Tetragonal Mg4As2Se from first principles

The formula and the starting structure were drawn at random, so another structure may well be more stable.

VASP relaxed the cell in PBEsol, with PBE PAW potentials (Mg, As, Se), a 370 eV cutoff, Gaussian smearing of 0.1 eV. A copy was also relaxed with the machine-learned potential MACE-MPA-0.

Computing times, on virtual CPUs of a shared server
Method | k-points | One run
PBEsol (VASP) | 7×7×7 | 1.8 min on 1 CPU
SCAN (VASP) | 7×7×7 | 7.8 min on 1 CPU
MACE-MPA-0 | n/a | under 1 s on 1 CPU
One run is the wall time to compute the 7-atom cell from scratch, at fixed geometry with those k-points, plus any analysis of its bands, orbitals and charges, which differs between methods.

A machine-learned potential finds that this structure, once disturbed, distorts and gains at least 23 meV per atom. The density of states is a broadened average over interpolated bands, and can be 20% or more from the value at the Fermi level itself.

Property | Method and value
Formation energy (eV/atom) | PBEsol gives −0.510, MACE-MPA-0 gives −0.553
Volume per atom (Å³) | PBEsol gives 22.60, MACE-MPA-0 gives 23.15
Bulk modulus (GPa) | MACE-MPA-0 gives 50
Density of states at E_F (states/eV per atom) | PBEsol gives 0.42

It has no band gap in PBEsol, and the states at the Fermi level are mainly As p.

At 0 K, MACE-MPA-0 finds no imaginary vibration in a supercell of 56 atoms.

The crystal is tetragonal (P4/mmm). Its primitive cell in POSCAR format:
Mg4As2Se
1.0
5.4381 0 0
0 5.4381 0
0 0 5.3484
Mg As Se
4 2 1
Direct
0 0.5 0
0.5 0.5 0.5
0 0 0.5
0.5 0 0
0 0.5 0.5
0.5 0 0.5
0.5 0.5 0